Relaxed structures: Pmmn Ag3Sn(001) on P63/mmc Mg(10-11)

2 cells of Ag3Sn(001) on 3 of Mg(10-11), with [1-10] along [1-10-1]; the film is strained by −1.1% and −2.0% in the plane and +2.1% along its normal. The learned potential PET-MAD placed the film on the substrate, for up to three pairs of terminations. DFT then relaxed up to 6 Å on each side of the interface, with the rest of the substrate held and the rest of the film rigid, and the same atoms of each slab alone.

The interface (36 Ag, 30 Mg and 12 Sn atoms), relaxed in r2SCAN+rVV10:
78
Lattice="-4.7126 -5.9012 0 4.7126 -5.9012 0 0 0 40.32" pbc="T T F"
Mg 0.004 -10.304 7.164
Mg -1.567 -4.403 7.164
Mg 1.575 -4.403 7.164
Mg -3.138 -7.115 7.51
Mg 0.004 -7.115 7.51
Mg 3.145 -7.115 7.51
Mg -1.567 -8.97 9.547
Mg 1.575 -8.971 9.547
Mg 0.004 -3.069 9.547
Mg 0.001 -11.716 9.968
Mg -1.57 -5.815 9.968
Mg 1.572 -5.815 9.968
Mg -3.142 -7.667 11.975
Mg 0 -7.667 11.975
Mg 3.142 -7.667 11.975
Mg -3.142 -4.507 12.377
Mg 0 -4.507 12.377
Mg 3.142 -4.507 12.377
Mg -1.569 -6.398 14.444
Mg 1.594 -6.307 14.392
Mg -0.022 -0.407 14.394
Mg -1.566 -3.23 14.733
Mg -0.055 -9.112 14.847
Mg 1.633 -3.211 14.849
Mg -3.117 -5.01 16.793
Mg -0.016 -5.01 16.799
Mg 1.643 -7.77 16.989
Mg -0.06 -1.868 16.996
Mg 3.146 -5.034 17.203
Mg -1.562 -7.643 17.414
Sn 0.665 -9.376 19.166
Ag -3.865 -6.398 19.187
Ag 0.764 -6.396 19.185
Sn 0.946 -3.473 19.163
Ag -1.552 -1.967 19.723
Ag -1.55 -4.905 19.764
Ag 3.163 -5.013 20.111
Ag -1.549 -7.819 20.192
Ag 0.849 -7.884 21.724
Ag -3.884 -4.933 21.73
Ag 0.785 -4.934 21.729
Ag 0.766 -1.983 21.724
Ag -1.549 -3.457 22.455
Sn 3.163 -6.432 22.648
Ag -1.549 -9.366 22.657
Sn -1.549 -6.372 22.659
Sn 0.807 -9.346 24.395
Sn 0.807 -3.445 24.395
Ag -3.906 -6.395 24.454
Ag 0.807 -6.395 24.454
Ag -1.55 -7.876 25.325
Ag -1.548 -4.914 25.328
Ag 3.164 -4.914 25.328
Ag -1.55 -1.975 25.325
Ag 0.807 -7.865 27.019
Ag -3.906 -4.926 27.019
Ag 0.807 -4.926 27.019
Ag 0.807 -1.963 27.019
Ag -1.549 -9.346 27.892
Ag -1.549 -3.445 27.892
Sn -1.549 -6.395 27.951
Sn 3.164 -6.395 27.951
Sn 0.807 -9.346 29.647
Sn 0.807 -3.445 29.647
Ag -3.907 -6.396 29.735
Ag 0.806 -6.396 29.735
Ag -1.549 -7.851 30.568
Ag -1.547 -4.941 30.567
Ag 3.165 -4.941 30.567
Ag -1.549 -1.95 30.568
Ag 0.81 -7.846 32.312
Ag -3.901 -4.946 32.313
Ag 0.811 -4.946 32.313
Ag 0.81 -1.945 32.312
Ag -1.547 -9.347 33.012
Ag -1.547 -3.446 33.012
Sn -1.547 -6.394 33.227
Sn 3.165 -6.394 33.227

The strained slab of Pmmn Ag3Sn(001) alone (36 Ag and 12 Sn atoms), relaxed in r2SCAN+rVV10:
48
Lattice="-4.7126 -5.9012 0 4.7126 -5.9012 0 0 0 28" pbc="T T F"
Sn 0.808 -9.293 6.907
Sn 0.808 -3.392 6.908
Ag -3.905 -6.342 7.145
Ag 0.808 -6.342 7.145
Ag -1.549 -7.841 7.857
Ag -1.549 -4.844 7.857
Ag 3.164 -4.844 7.857
Ag -1.549 -1.939 7.857
Ag 0.808 -10.738 9.568
Ag 0.807 -7.848 9.568
Ag 0.808 -4.837 9.568
Ag 0.807 -1.947 9.568
Sn -1.549 -6.343 10.442
Sn 3.164 -6.343 10.442
Ag -1.549 -9.293 10.456
Ag -1.549 -3.392 10.456
Sn 0.807 -9.295 12.222
Sn 0.807 -3.394 12.222
Ag -3.906 -6.344 12.28
Ag 0.807 -6.344 12.28
Ag -1.55 -7.825 13.152
Ag 3.162 -7.825 13.152
Ag -1.549 -4.863 13.155
Ag 3.164 -4.863 13.155
Ag 0.807 -10.776 14.845
Ag 0.807 -7.813 14.846
Ag 0.807 -4.875 14.845
Ag 0.807 -1.912 14.846
Ag -1.55 -9.295 15.719
Ag -1.55 -3.394 15.719
Sn -1.549 -6.344 15.778
Sn 3.163 -6.344 15.778
Sn 0.807 -9.295 17.474
Sn 0.807 -3.393 17.474
Ag -3.907 -6.345 17.562
Ag 0.806 -6.345 17.562
Ag -1.549 -7.8 18.394
Ag 3.164 -7.8 18.394
Ag -1.547 -4.89 18.394
Ag 3.165 -4.89 18.394
Ag 0.81 -7.795 20.139
Ag -3.902 -4.894 20.139
Ag 0.811 -4.894 20.139
Ag 0.81 -1.894 20.139
Ag -1.547 -9.296 20.838
Ag -1.547 -3.395 20.838
Sn -1.547 -6.343 21.054
Sn 3.165 -6.343 21.054
